Relaxed structures: amorphous SiO2/HfO2 with an oxide layer of 50% Dy and 50% Te

Each slab has the added oxide between SiO2 below and HfO2 above. Learned potentials melted, quenched and relaxed it. DFT then relaxed only its middle, for up to 12 steps.

A slab (Dy4Hf24O110Si24Te4), relaxed in r2SCAN:
166
Lattice="10.5 0 0 0 10.5 0 0 0 30" pbc="T T F"
O 2.17 0.05 5.441
O 9.89 1.242 5.4
O 4.675 0.869 5.466
O 7.197 1.579 5.643
O 4.207 8.718 5.802
O 5.341 3.475 5.921
Si 0.76 0.581 6.093
Si 3.661 10.243 6.071
Si 5.706 1.906 6.186
O 4.379 6.017 6.18
O 2.787 3.875 6.282
Si 8.631 1.666 6.393
Si 4.265 4.461 6.635
Si 4.683 7.5 6.793
O 0.191 9.733 6.8
O 1.183 1.843 7.019
O 8.65 3.185 6.982
O 0.354 4.46 6.951
O 6.298 7.531 7.054
Si 1.56 3.396 7.23
O 8.454 5.859 7.357
O 8.646 0.603 7.636
Si 9.352 4.511 7.586
O 3.704 10.429 7.696
O 5.608 1.663 7.803
Si 7.62 7.162 7.941
O 8.622 8.437 7.938
Si 9.533 9.768 7.943
O 3.813 7.754 8.149
O 4.452 4.374 8.259
Si 4.726 0.668 8.726
O 2.054 3.38 8.775
O 9.582 4.357 9.182
Si 3.187 4.399 9.321
O 2.471 5.867 9.346
O 7.07 6.846 9.448
O 10.268 9.464 9.383
Si 3.392 7.175 9.58
O 5.876 10.438 9.628
O 3.748 1.397 9.817
O 9.583 6.834 10.31
O 2.652 8.37 10.339
O 4.659 6.616 10.409
Si 9.288 5.213 10.505
Si 9.788 8.444 10.616
O 3.696 4.084 10.793
Si 6.17 7.024 10.795
O 7.785 4.6 10.855
Si 5.92 10.067 11.222
Si 3.371 0.954 11.333
O 6.144 8.515 11.277
O 8.632 9.217 11.361
O 1.93 0.197 11.476
O 10.221 4.734 11.726
Si 2.074 9.042 11.683
O 4.408 10.306 11.744
O 0.488 8.624 11.771
O 6.562 6.243 12.19
O 6.793 0.39 12.334
O 9.489 2.213 12.304
Si 3.993 3.683 12.312
Si 7.018 4.67 12.293
O 3.515 2.135 12.411
Dy 9.681 0.173 12.633
O 5.615 3.859 12.558
Si 9.703 3.679 12.866
O 2.766 8.684 13.051
O 8.197 4.28 13.366
O 3.064 4.429 13.395
O 6.252 8.884 13.937
O 0.413 3.667 13.972
O 1.174 6.185 13.957
Si 6.746 10.481 13.956
Si 1.659 4.718 14.267
O 8.336 10.384 14.328
O 0.454 0.274 14.567
Dy 1.613 8.074 14.743
O 5.872 0.827 14.944
Te 5.102 7.728 14.88
Te 8.566 7.412 15.045
O 10.125 8.469 15.406
Te 1.901 1.048 15.548
O 6.403 6.603 15.629
O 2.11 4.443 15.81
O 9.166 5.886 15.86
O 2.532 9.852 16.058
Te 4.548 3.937 16.212
Hf 9.304 10.425 16.31
O 2.616 7.154 16.435
O 7.93 8.634 16.439
O 5.071 8.76 16.434
O 3.991 2.196 16.59
O 8.201 1.418 16.653
O 6.344 3.568 16.676
O 0.656 1.12 16.991
Dy 6.029 1.177 17.109
Dy 8.352 4.407 17.237
Hf 1.972 5.513 17.634
Hf 3.268 8.685 17.801
O 3.789 4.519 17.888
O 0.144 4.627 17.873
Hf 6.614 7.954 17.979
O 7.821 6.326 18.268
O 9.596 10.041 18.322
O 4.422 10.326 18.357
O 4.772 7.291 18.517
O 6.882 9.974 18.487
O 2.252 7.13 18.897
O 1.983 9.635 18.986
Hf 0.756 0.53 19.063
O 8.739 3.198 19.108
O 5.595 2.817 19.164
O 1.759 2.261 19.424
Hf 0.25 3.749 19.641
O 2.084 4.753 19.663
Hf 3.69 3.132 19.893
O 7.056 8.189 20.02
Hf 8.457 9.951 20.081
Hf 5.312 10.213 20.107
Hf 3.631 6.613 20.209
Hf 8.301 6.522 20.295
Hf 7.184 3.028 20.391
O 7.009 0.899 20.557
O 9.919 0.988 20.551
O 7.111 4.967 20.611
O 4.281 1.33 20.73
O 4.422 4.829 20.711
O 9.867 5.124 20.705
O 9.517 8.291 20.68
O 4.394 8.431 20.734
O 3.157 3.083 22.335
O 8.408 3.076 22.331
O 3.15 6.592 22.339
O 8.402 6.586 22.332
O 3.148 10.09 22.336
O 8.399 10.087 22.33
O 0.435 3.084 22.524
O 5.685 3.085 22.523
O 0.428 6.586 22.531
O 5.677 6.587 22.533
O 0.426 10.087 22.53
O 5.676 10.086 22.532
Hf 4.564 1.337 22.819
Hf 9.814 1.336 22.816
Hf 4.568 4.834 22.82
Hf 9.819 4.832 22.815
Hf 4.561 8.338 22.825
Hf 9.813 8.337 22.817
Hf 1.901 3.084 23.918
Hf 7.152 3.081 23.915
Hf 1.899 6.586 23.921
Hf 7.152 6.584 23.917
Hf 1.897 10.088 23.921
Hf 7.149 10.085 23.917
O 0.75 1.34 24.345
O 3.192 1.337 24.293
O 6.002 1.338 24.345
O 8.442 1.331 24.29
O 0.755 4.834 24.344
O 3.196 4.835 24.289
O 6.008 4.833 24.345
O 8.447 4.831 24.283
O 0.75 8.337 24.344
O 3.191 8.342 24.297
O 6.003 8.336 24.347
O 8.443 8.336 24.287

A slab (Dy4Hf24O110Si24Te4), relaxed in r2SCAN:
166
Lattice="10.5 0 0 0 10.5 0 0 0 30" pbc="T T F"
O 2.688 8.373 5.497
O 5.634 8.903 5.536
O 8.114 7.74 5.594
O 8.917 5.226 5.829
O 0.233 7.231 5.818
O 9.83 2.774 6.041
O 7.098 3.295 6.245
O 2.514 5.866 6.167
Si 4.132 8.754 6.199
O 1.936 1.716 6.317
Si 9.237 6.753 6.257
Si 1.753 7.309 6.344
Si 7.04 8.724 6.341
O 4.581 2.198 6.506
Si 8.638 3.799 6.542
O 4.945 4.82 6.487
O 7.721 10.191 6.56
O 3.812 10.216 6.806
O 10.269 0.332 6.913
Si 0.407 1.832 6.868
Si 5.612 3.394 6.91
Si 3.354 1.25 7.018
Si 3.883 5.871 7.062
O 4.424 7.41 7.087
Si 8.854 0.055 7.672
O 9.16 6.843 7.88
O 6.888 8.104 7.862
O 1.863 7.658 7.964
O 8.757 3.938 8.169
O 0.353 2.418 8.407
O 8.46 1.379 8.522
O 5.71 3.415 8.515
O 3.043 1.366 8.586
O 3.432 5.638 8.617
Si 8.254 7.881 8.734
O 9.001 9.326 8.717
Si 9.342 2.672 9
Si 2.546 6.866 9.242
Si 5.66 3.362 10.117
O 1.342 6.163 10.072
O 7.999 7.205 10.146
Si 3.057 1.761 10.202
O 3.341 7.889 10.197
O 4.158 2.925 10.479
O 9.241 2.789 10.581
O 6.705 2.317 10.762
O 6.047 4.81 10.758
O 1.733 2.359 10.97
O 3.41 0.44 11.062
Si 8.086 2.266 11.614
Si 1.013 6.07 11.645
Si 8.567 7.204 11.645
Si 3.52 7.712 11.803
O 9.947 6.408 11.874
O 4.718 6.654 12.021
O 8.856 8.727 12.029
O 8.206 0.746 12.153
O 1.252 4.612 12.247
Si 5.944 5.595 12.156
Si 1.282 2.989 12.409
O 2.079 7.108 12.36
O 7.331 6.503 12.489
Si 3.704 0.127 12.649
O 3.936 9.009 12.616
O 8.008 3.421 12.793
O 10.38 2.392 12.924
Si 8.399 9.905 13.043
O 4.88 1.012 13.238
O 5.648 4.768 13.496
O 2.348 0.299 13.604
O 2.345 2.824 13.68
O 7.248 9.333 14.002
O 9.665 10.166 14.102
Te 9.083 3.189 14.39
Te 3.642 5.411 14.416
Si 2.287 1.516 14.711
O 7.827 1.848 14.814
Dy 5.537 2.289 14.864
Dy 7.116 7.008 14.867
O 9.378 7.517 14.987
Te 0.223 8.787 15.031
O 8.168 4.884 15.25
O 4.819 6.818 15.18
O 4.191 4.074 15.573
O 3.58 1.428 15.702
O 1.004 1.58 15.688
O 2.388 6.172 15.667
O 2.932 9.205 16.127
Dy 7.942 10.258 16.061
O 5.966 0.657 16.527
O 7.16 8.288 16.546
O 10.247 9.631 16.642
Hf 3.537 7.527 16.704
O 6.187 3.262 16.862
O 0.117 5.087 17.078
Hf 4.111 0.098 17.245
Hf 8.669 5.165 17.228
O 6.618 5.906 17.257
O 8.901 1.327 17.35
Hf 0.325 1.2 17.558
Te 5.197 4.622 17.647
O 4.827 8.714 17.847
O 2.179 0.122 18.218
O 3.026 3.43 18.265
Dy 6.881 1.796 18.429
Hf 1.478 4.73 18.433
O 2.659 6.542 18.373
O 8.646 6.832 18.436
O 8.33 3.677 18.454
Hf 6.779 7.943 18.467
O 0.438 2.906 18.747
O 7.499 9.912 18.651
O 4.706 1.219 18.911
O 5.581 3.722 19.361
O 10.477 0.489 19.515
O 5.487 6.788 19.557
Hf 3.818 2.774 19.94
O 0.213 5.178 19.959
Hf 1.692 10.068 20.035
Hf 9.391 3.418 20.124
Hf 8.852 10.049 20.138
Hf 3.686 6.681 20.16
Hf 9.501 6.796 20.248
O 10.497 8.582 20.168
O 8.155 1.534 20.482
O 2.934 4.813 20.528
O 7.909 8.229 20.595
O 2.742 8.404 20.61
O 2.515 1.339 20.675
O 8.285 4.984 20.71
O 3.991 3.14 22.272
O 9.242 3.132 22.274
O 3.997 6.633 22.272
O 9.246 6.635 22.271
O 3.996 10.13 22.275
O 9.245 10.132 22.274
O 1.466 3.133 22.469
O 6.716 3.134 22.468
O 1.472 6.636 22.464
O 6.721 6.635 22.471
O 1.469 10.134 22.47
O 6.719 10.133 22.466
Hf 2.582 1.384 22.759
Hf 7.833 1.384 22.758
Hf 2.585 4.885 22.756
Hf 7.833 4.884 22.758
Hf 2.588 8.385 22.758
Hf 7.838 8.384 22.759
Hf 5.245 3.134 23.856
Hf 10.496 3.132 23.858
Hf 0.003 6.634 23.853
Hf 5.25 6.634 23.858
Hf 0 10.132 23.858
Hf 5.253 10.132 23.856
O 3.956 1.389 24.227
O 9.205 1.385 24.231
O 3.953 4.887 24.233
O 9.206 4.887 24.229
O 3.961 8.383 24.232
O 9.212 8.385 24.232
O 1.146 1.383 24.285
O 6.396 1.382 24.281
O 1.146 4.884 24.279
O 6.395 4.883 24.282
O 1.153 8.382 24.281
O 6.402 8.385 24.283

A slab (Dy4Hf24O110Si24Te4), relaxed in r2SCAN:
166
Lattice="10.5 0 0 0 10.5 0 0 0 30" pbc="T T F"
O 8.064 9.692 5.391
O 6.904 7.275 5.633
O 8.141 2.042 5.832
O 1.685 6.778 5.902
O 9.667 7.594 5.907
O 1.143 9.414 5.896
O 4.306 6.373 6.029
Si 8.178 8.204 6.096
O 1.596 1.596 6.21
O 2.412 4.269 6.27
Si 8.206 0.493 6.386
Si 0.683 7.931 6.43
O 10.346 3.455 6.585
Si 2.838 5.842 6.556
Si 5.647 7.048 6.685
Si 0.858 0.258 6.778
Si 1.409 3.101 6.843
O 9.749 0.4 6.9
Si 8.802 3.103 6.909
O 8.108 4.556 7.084
O 5.395 8.51 7.414
O 6.993 0.261 7.481
O 7.948 8.412 7.717
O 6.148 6.028 7.833
O 0.767 7.976 8.06
Si 6.639 9.309 8.149
O 2.857 6.079 8.15
O 8.52 2.298 8.306
O 1.36 10.481 8.301
O 1.627 2.932 8.43
Si 7.375 5.182 8.401
Si 0.899 9.18 9.151
O 6.852 3.969 9.335
O 8.446 5.939 9.401
Si 3.411 6.621 9.567
O 4.162 8.024 9.592
Si 7.954 2.819 9.748
O 6.311 9.404 9.704
O 2.952 1.084 9.837
Si 2.285 2.545 9.838
O 9.922 9.181 9.841
O 3.548 3.455 10.206
O 4.436 5.737 10.428
O 2.01 6.746 10.414
O 1.846 9.287 10.469
O 9.072 3.658 10.56
Si 5.181 8.729 10.667
O 7.482 1.686 10.771
Si 8.92 5.252 10.822
Si 2.789 0.003 11.002
O 1.177 2.663 11.006
Si 4.036 4.467 11.34
O 10.465 5.579 11.253
O 4.218 9.892 11.294
Si 9.651 9.597 11.373
O 10.287 0.56 11.623
O 8.089 9.804 11.686
O 7.949 5.631 12.024
O 5.742 8.04 11.991
Si 7.561 0.78 12.123
Te 1.428 6.279 12.128
Si 0.838 1.643 12.231
O 5.231 4.088 12.294
O 2.684 4.866 12.259
O 2.204 0.698 12.362
O 10.148 8.413 12.403
O 6.016 0.638 12.575
Hf 6.632 5.096 13.387
O 8.371 1.175 13.456
O 0.296 2.419 13.512
Te 5.378 9.677 13.637
O 7.473 3.587 14.221
Te 9.393 8.35 14.278
O 10.069 6.635 14.51
O 6.831 9.213 14.668
Hf 9.221 2.321 14.809
O 6.868 6.395 14.836
O 0.446 9.273 14.812
O 4.757 4.677 14.924
Te 2.731 8.45 14.913
O 5.065 0.525 15.031
Dy 5.668 2.535 15.423
O 1.938 4.661 15.374
O 4.46 7.939 15.706
Si 3.419 4.504 15.921
O 2.599 10.003 15.9
O 10.216 1.305 16.16
O 1.875 7.391 16.191
O 7.617 2.051 16.321
Dy 0.337 5.675 16.333
Hf 5.754 6.133 16.417
O 3.727 2.994 16.482
O 9.324 3.938 16.61
Dy 5.738 9.642 16.731
Hf 0.626 10.118 16.827
O 9.317 8.966 16.932
O 6.543 4.287 17.045
O 3.797 5.666 17.037
Si 7.889 3.397 17.211
O 5.106 0.98 17.823
O 6.519 7.065 17.929
O 1.611 1.071 18.017
Hf 2.907 7.479 18.122
O 0.75 6.499 18.248
Hf 3.422 1.995 18.291
O 1.663 9.059 18.32
O 4.402 8.835 18.353
Si 8.723 9.447 18.412
O 7.188 9.994 18.39
O 9.897 0.069 18.726
Dy 10.453 2.374 18.693
O 1.903 3.532 18.69
O 8.057 3.018 18.789
O 4.401 3.356 19.49
O 8.732 8.224 19.483
O 3.171 6.263 19.622
Hf 5.336 10.262 19.697
O 3.428 0.501 19.828
O 8.641 5.732 19.79
Hf 7.055 6.927 19.916
Hf 6.441 3.358 20.049
Hf 10.319 6.781 19.951
Hf 1.481 10.325 19.988
Hf 2.671 4.488 20.219
O 0.649 1.581 20.532
O 6.006 5.233 20.518
O 6.027 1.513 20.552
O 0.762 5.085 20.595
O 0.676 8.572 20.606
O 5.949 8.573 20.558
O 2.022 3.377 22.191
O 7.278 3.373 22.2
O 2.027 6.872 22.191
O 7.278 6.867 22.196
O 2.022 10.37 22.191
O 7.272 10.376 22.198
O 4.748 3.373 22.385
O 9.998 3.377 22.396
O 4.75 6.872 22.393
O 9.999 6.876 22.388
O 4.746 10.375 22.393
O 9.992 10.373 22.383
Hf 0.608 1.623 22.671
Hf 5.863 1.625 22.683
Hf 0.613 5.127 22.677
Hf 5.865 5.122 22.679
Hf 0.612 8.626 22.673
Hf 5.861 8.624 22.679
Hf 3.275 3.372 23.775
Hf 8.526 3.374 23.786
Hf 3.274 6.872 23.779
Hf 8.528 6.873 23.781
Hf 3.272 10.372 23.778
Hf 8.526 10.372 23.78
O 1.975 1.623 24.144
O 1.979 8.625 24.148
O 7.231 8.622 24.15
O 4.417 1.627 24.203
O 7.228 1.627 24.159
O 9.67 1.618 24.199
O 1.977 5.128 24.154
O 4.419 5.118 24.198
O 7.229 5.122 24.157
O 9.672 5.128 24.204
O 4.42 8.622 24.204
O 9.673 8.625 24.201

A slab (Dy4Hf24O110Si24Te4), relaxed in r2SCAN:
166
Lattice="10.5 0 0 0 10.5 0 0 0 30" pbc="T T F"
O 3.106 8.949 5.373
O 0.48 10.253 5.402
O 5.95 8.423 5.525
O 4.925 0.256 5.854
O 8.492 9.428 5.961
O 8.967 1.576 6.103
Si 4.584 9.181 6.051
Si 1.683 9.349 6.096
O 7.892 6.78 6.2
Si 9.61 0.079 6.281
Si 7.364 8.308 6.369
O 0.907 7.991 6.49
O 6.48 2.259 6.617
O 8.209 4.13 6.793
O 10.202 5.732 6.912
Si 8.014 2.541 7.025
Si 5.309 1.259 7.058
Si 8.597 5.654 7.143
O 3.987 2.076 7.427
O 2.145 10.183 7.408
Si 0.682 6.831 7.568
O 4.511 8.769 7.645
O 10.131 0.107 7.838
O 2.105 6.207 7.94
O 7.072 8.589 7.952
O 5.833 0.377 8.321
Si 1.116 0.447 8.402
O 1.533 2.036 8.387
O 8.243 2.182 8.597
Si 3.064 2.583 8.625
Si 5.747 9.278 8.591
O 3.358 4.165 8.692
O 8.265 6.064 8.693
O 0.012 7.313 8.973
Si 2.675 5.5 9.26
Si 9.171 6.847 9.769
O 1.258 10.408 9.947
O 3.718 6.507 9.994
O 5.396 8.685 10.047
Si 8.293 1.649 10.093
O 3.514 1.932 10.07
O 1.489 5.074 10.226
O 7.699 0.139 10.317
O 9.86 1.511 10.392
O 8.313 8.045 10.374
Si 4.528 7.59 10.91
O 9.62 5.897 11.007
Si 0.252 0.401 11.128
O 7.62 2.716 11.082
Si 8.268 9.405 11.215
Si 0.446 5.09 11.417
Si 3.829 1.912 11.66
O 9.804 9.714 11.666
O 0.118 3.551 11.764
O 5.566 6.759 11.829
O 3.518 8.4 11.862
O 5.199 2.681 11.954
O 3.752 0.453 12.319
O 0.878 1.143 12.428
O 2.748 2.922 12.434
Si 6.71 3.064 12.371
O 7.278 9.246 12.47
Si 1.131 2.708 12.709
O 6.813 4.652 12.693
O 1.159 5.67 12.766
Si 3.462 9.502 13.07
Si 6.04 5.998 13.166
O 7.211 2.23 13.657
O 2.002 9.443 13.747
O 7.141 6.926 13.999
O 0.999 3.391 14.172
O 4.874 5.668 14.227
O 4.598 9.201 14.195
O 9.249 8.66 14.35
Te 7.363 8.81 14.351
Te 0.164 5.397 14.473
Dy 3.329 4.158 14.667
O 1.252 6.978 14.858
O 4.876 2.832 15.074
Hf 0.563 9.023 15.078
Te 6.63 2.374 15.599
O 6.13 0.51 15.722
O 0.647 0.25 16.051
O 0.922 4.874 16.099
Hf 4.731 9.68 16.197
O 3.234 0.462 16.345
O 3.48 5.243 16.501
O 6.357 8.28 16.578
O 6.688 4.234 16.678
Dy 5.483 6.095 16.654
O 3.37 8.08 16.815
O 0.279 8.09 16.852
Hf 1.895 6.591 16.955
Si 1.824 0.651 17.091
O 1.777 2.062 17.899
O 5.29 2.245 18.321
O 8.516 2.297 18.428
O 5.044 9.973 18.378
O 1.717 10.059 18.357
O 1.749 5.159 18.485
O 8.545 7.472 18.529
O 8.564 9.979 18.509
Dy 3.407 3.571 18.587
O 5.217 4.913 18.617
O 8.587 4.783 18.681
O 5.115 7.437 18.651
Hf 6.787 3.517 18.817
Te 10.065 3.491 18.818
O 1.667 7.617 18.792
Hf 10.225 8.642 18.819
Hf 6.877 8.652 18.782
Hf 3.44 8.648 19.003
Hf 5.114 0.925 19.987
Hf 8.533 0.795 20.056
Dy 1.65 0.946 20.126
O 3.494 2.066 20.183
O 10.228 2.104 20.184
Hf 1.664 6.125 20.23
Hf 5.112 6.102 20.237
Hf 8.564 6.168 20.178
O 6.853 1.999 20.315
O 10.31 7.227 20.332
O 6.865 7.282 20.38
O 10.385 4.668 20.498
O 3.404 7.277 20.502
O 6.822 9.944 20.453
O 3.455 9.965 20.54
O 10.286 9.96 20.482
O 6.846 4.705 20.592
O 3.343 4.75 20.58
O 1.604 0.57 22.252
O 5.106 0.57 22.256
O 8.606 0.571 22.256
O 1.607 5.822 22.261
O 5.106 5.818 22.259
O 8.609 5.822 22.258
O 1.609 3.295 22.451
O 5.108 3.291 22.452
O 8.609 3.295 22.456
O 1.609 8.543 22.454
O 5.109 8.541 22.45
O 8.607 8.543 22.452
Hf 3.359 4.409 22.741
Hf 6.859 4.407 22.74
Hf 10.358 4.41 22.743
Hf 3.359 9.656 22.736
Hf 6.859 9.658 22.739
Hf 10.357 9.658 22.737
Hf 1.608 1.82 23.838
Hf 5.107 1.819 23.842
Hf 8.608 1.82 23.841
Hf 1.607 7.072 23.846
Hf 5.108 7.071 23.842
Hf 8.607 7.071 23.843
O 3.357 0.524 24.206
O 6.859 0.524 24.213
O 10.357 0.525 24.209
O 3.359 5.775 24.214
O 6.858 5.775 24.212
O 10.357 5.776 24.217
O 3.358 2.966 24.266
O 6.857 2.965 24.267
O 10.361 2.965 24.265
O 3.359 8.217 24.266
O 6.856 8.216 24.267
O 10.357 8.219 24.265

A slab (Dy4Hf24O110Si24Te4), relaxed in r2SCAN:
166
Lattice="10.5 0 0 0 10.5 0 0 0 30" pbc="T T F"
O 5.563 3.87 5.412
O 8.309 4.967 5.426
O 2.836 3.386 5.646
O 0.028 6.51 5.686
O 0.514 9.245 5.802
O 0.252 3.848 5.91
O 1.137 1.319 6.104
Si 7.028 4.199 6.114
Si 9.777 5.136 6.148
O 6.629 0.207 6.307
O 9.182 0.542 6.325
O 7.637 2.713 6.322
Si 4.324 3.213 6.288
O 4.456 1.588 6.417
Si 1.472 2.885 6.383
Si 0.607 7.782 6.516
O 4.326 9.26 6.466
Si 0.201 0.11 6.637
Si 7.81 1.194 6.822
O 2.194 7.564 6.834
Si 5.103 0.162 6.859
O 6.644 5.121 7.409
Si 3.623 8.075 7.405
O 4.559 6.758 7.618
O 4.365 4.037 7.711
O 9.522 5.233 7.735
O 10.154 7.907 7.839
O 1.792 2.909 7.974
Si 5.218 5.362 8.177
O 0.399 10.289 8.258
O 7.838 1.337 8.424
O 5.194 0.178 8.466
O 3.38 8.829 8.83
Si 10.381 8.952 9.071
O 1.808 5.493 9.242
Si 1.707 3.828 9.288
O 8.007 3.818 9.303
Si 9.421 4.614 9.259
Si 7.251 2.378 9.611
Si 4.26 9.964 9.585
O 5.574 2.492 9.657
O 0.141 3.603 9.698
O 5.277 5.424 9.772
O 9.093 9.288 9.933
O 0.978 8.085 9.961
O 3.472 0.773 10.124
O 9.839 5.984 10.143
O 2.965 3.337 10.183
Si 0.915 6.486 10.198
Si 4.14 2.23 10.41
O 5.015 9.263 10.819
O 7.543 2.132 11.185
Si 5.483 5.655 11.365
O 6.32 7.048 11.5
Si 8.982 9.366 11.567
O 1.36 6.169 11.757
O 7.391 9.521 11.848
O 8.817 4.318 11.914
Si 6.051 8.621 11.883
O 9.874 0.167 11.997
O 6.228 4.393 12.026
O 4.361 2.246 12.058
O 4.023 5.855 12.096
Si 7.565 3.392 12.285
O 9.528 8.066 12.267
O 1.728 1.421 12.439
Si 2.57 5.652 12.79
Dy 9.611 6.036 12.763
O 2.241 4.031 12.903
Si 0.486 0.502 13.115
Te 3.034 2.363 13.411
O 5.521 8.617 13.411
O 1.218 9.554 13.477
O 7.635 2.896 13.796
O 2.287 6.325 14.201
O 7.921 6.795 14.306
O 10.446 1.306 14.35
O 10.092 5.051 14.728
Hf 6.617 8.13 14.995
Te 2.365 9.272 14.958
O 2.888 0.559 15.066
Dy 9.239 2.789 15.26
O 7.178 9.948 15.57
O 5.147 7.012 15.913
O 3.687 4.472 16.042
Hf 8.819 5.982 15.97
Te 5.397 5.126 16.127
Dy 1.618 5.317 16.125
O 0.965 9.144 16.199
O 5.797 1.624 16.34
O 7.926 4.37 16.529
O 0.604 3.314 16.608
Si 7.028 0.597 16.679
O 7.7 7.525 16.783
O 8.271 1.592 16.985
O 10.418 6.561 16.994
Te 4.021 1.565 17.267
O 4.136 10.186 17.468
O 2.511 7.228 17.716
Hf 0.599 8.187 17.982
O 5.666 4.964 18.071
O 6.703 10.295 18.12
O 2.07 4.69 18.349
Dy 7.341 3.282 18.437
Hf 0.783 3.199 18.534
O 9.403 9.318 18.515
Hf 7.537 8.384 18.55
Hf 3.78 8.473 18.632
O 2.482 1.828 18.729
O 9.39 4.071 18.738
O 5.171 1.967 18.831
O 5.656 7.691 18.825
O 1.972 9.45 18.79
O 0.189 1.551 19.654
O 0.436 6.85 19.667
O 7.96 6.867 19.691
Hf 9.226 0.265 20.017
Hf 5.962 0.528 19.994
O 7.648 1.631 19.982
Hf 2.236 5.764 19.994
Hf 5.577 5.868 20.003
Hf 1.99 0.413 20.058
Hf 9.363 5.528 20.077
O 3.724 7.132 20.193
O 4.038 10.023 20.325
O 7.29 4.54 20.429
O 4.042 4.629 20.494
O 7.435 9.575 20.475
O 0.649 4.388 20.563
O 0.394 9.746 20.647
O 2.222 0.402 22.144
O 5.726 0.4 22.143
O 9.225 0.404 22.144
O 2.231 5.653 22.157
O 5.729 5.652 22.157
O 9.232 5.657 22.163
O 2.226 3.126 22.349
O 5.729 3.125 22.346
O 2.23 8.373 22.341
O 5.728 8.371 22.342
O 9.229 8.375 22.35
O 9.228 3.129 22.352
Hf 0.479 4.244 22.645
Hf 3.978 4.241 22.638
Hf 7.478 4.243 22.643
Hf 0.48 9.491 22.626
Hf 3.979 9.489 22.624
Hf 7.477 9.489 22.628
Hf 2.225 1.651 23.732
Hf 5.726 1.651 23.731
Hf 9.225 1.651 23.733
Hf 2.232 6.906 23.739
Hf 5.729 6.905 23.74
Hf 9.231 6.908 23.746
O 0.473 0.356 24.101
O 3.977 0.358 24.095
O 7.475 0.356 24.1
O 0.486 5.61 24.121
O 3.982 5.609 24.112
O 7.479 5.61 24.118
O 0.476 2.797 24.166
O 3.976 2.799 24.161
O 7.475 2.798 24.165
O 0.483 8.054 24.16
O 3.98 8.054 24.16
O 7.477 8.053 24.161
